Computed properties of ZnAl4Sb4S (R3m)

ZnAl4Sb4S was modelled from ZnAl4As4Se (R3m; itself a constructed crystal) by replacing Se by S, then replacing As by Sb.

We optimised the atoms and lattice with plane-wave HSE06 in our DFT code, keeping the symmetry. For comparison we relaxed it with r2SCAN (our DFT code) and the machine-learned potential SevenNet-0.

Computing times, on virtual CPUs of a shared AMD EPYC server
Method | k-points | One run
HSE06 (our DFT code) | 7×7×7 | 55 s on 12 CPUs
r2SCAN (our DFT code) | 7×7×7 | 2 min on 1 CPU
MVS (VASP) | 7×7×7 | not given
rSCAN (VASP) | 7×7×7 | not given
DSH (our DFT code) | 4×4×4 | 2.1 min on 2 CPUs
SevenNet-0 | n/a | under 1 s on 1 CPU
One run is the wall time to compute the 10-atom cell from scratch, at fixed geometry with those k-points, plus any analysis of its bands, orbitals and charges, which differs between methods. One run of DSH (our DFT code) leaves out the run for its permittivity.

Spin-orbit coupling is left out of the properties listed below, though the crystal holds Sb. The formation energy's elemental references include the S8 molecule.

Band gap (eV): HSE06 gives 1.08, r2SCAN gives 0.72
Formation energy (eV/atom): HSE06 gives −0.388, r2SCAN gives −0.373, SevenNet-0 gives −0.285
Volume per atom (Å³): HSE06 gives 27.67, r2SCAN gives 27.67, SevenNet-0 gives 28.35
Bulk modulus (GPa): SevenNet-0 gives 48
Harmonic-mean electron mass (m_e): HSE06 gives 0.189, r2SCAN gives 0.186
Harmonic-mean hole mass (m_e): HSE06 gives 0.23, r2SCAN gives 0.23

In HSE06 the gap is direct. PBEsol in our DFT code disagrees on the band gap, giving 0.31 eV. Rev-vdW-DF2 in the program VASP disagrees on the band gap, giving 0.34 eV.

At 0 K, PBEsol in our DFT code finds no imaginary vibration at the zone centre.

The crystal is trigonal (R3m). Its primitive cell in extended XYZ format, in Å:
10
Lattice="-2.1491 -3.7223 0 -4.2981 0 0 2.1491 1.2408 -17.2942" pbc="T T T"
Al -4.298 -2.482 -6.869
Al -2.149 -1.241 -14.046
Al -2.149 -1.241 -3.282
Al 0 0 -10.458
Zn 0 0 -0.258
Sb -4.298 -2.482 -14.951
Sb -4.298 -2.482 -4.198
Sb -2.149 -1.241 -11.373
Sb 0 0 -7.785
S -2.149 -1.241 -1.001

Zn has 3 S at 2.59 and 1 Sb at 2.60 Å.